Relaxed crystal structures

La5Ge3 (P63/mcm), relaxed in r2SCAN+rVV10:
{"group": "P6_3/mcm", "cell": {"a": 8.996, "c": 6.9}, "sites": [["La", "4d", "1/3", "2/3", 0], ["La", "6g", 0.25, 0, 0.25], ["Ge", "6g", 0.609, 0, 0.25]]}

Ac5Ge3 (P63/mcm), relaxed in r2SCAN+rVV10:
{"group": "P6_3/mcm", "cell": {"a": 9.305, "c": 7.309}, "sites": [["Ac", "4d", "1/3", "2/3", 0], ["Ac", "6g", 0.2457, 0, 0.25], ["Ge", "6g", 0.6044, 0, 0.25]]}

Na2Th3Ge3 (P63/mcm), relaxed in r2SCAN+rVV10:
{"group": "P6_3/mcm", "cell": {"a": 8.829, "c": 6.159}, "sites": [["Na", "4d", "1/3", "2/3", 0], ["Th", "6g", 0.2805, 0, 0.25], ["Ge", "6g", 0.6289, 0, 0.25]]}

Ba2Ir3Ge3 (P63/mcm), relaxed in r2SCAN+rVV10:
{"group": "P6_3/mcm", "cell": {"a": 6.672, "c": 10.735}, "sites": [["Ba", "4d", "1/3", "2/3", 0], ["Ir", "6g", 0.2358, 0, 0.25], ["Ge", "6g", 0.5884, 0, 0.25]]}

Ba2Pt3Ge3 (P63/mcm), relaxed in r2SCAN+rVV10:
{"group": "P6_3/mcm", "cell": {"a": 6.775, "c": 10.728}, "sites": [["Ba", "4d", "1/3", "2/3", 0], ["Pt", "6g", 0.2328, 0, 0.25], ["Ge", "6g", 0.5881, 0, 0.25]]}

Ba2Ru3Ge3 (P63/mcm), relaxed in r2SCAN+rVV10:
{"group": "P6_3/mcm", "cell": {"a": 6.711, "c": 10.785}, "sites": [["Ba", "4d", "1/3", "2/3", 0], ["Ru", "6g", 0.2339, 0, 0.25], ["Ge", "6g", 0.5842, 0, 0.25]]}

Ba3Th2Ge3 (P63/mcm), relaxed in r2SCAN+rVV10:
{"group": "P6_3/mcm", "cell": {"a": 9.117, "c": 7.113}, "sites": [["Th", "4d", "1/3", "2/3", 0], ["Ba", "6g", 0.2341, 0, 0.25], ["Ge", "6g", 0.5843, 0, 0.25]]}

Sr2Ir3Ge3 (P63/mcm), relaxed in r2SCAN+rVV10:
{"group": "P6_3/mcm", "cell": {"a": 6.659, "c": 9.985}, "sites": [["Sr", "4d", "1/3", "2/3", 0], ["Ir", "6g", 0.2361, 0, 0.25], ["Ge", "6g", 0.5885, 0, 0.25]]}
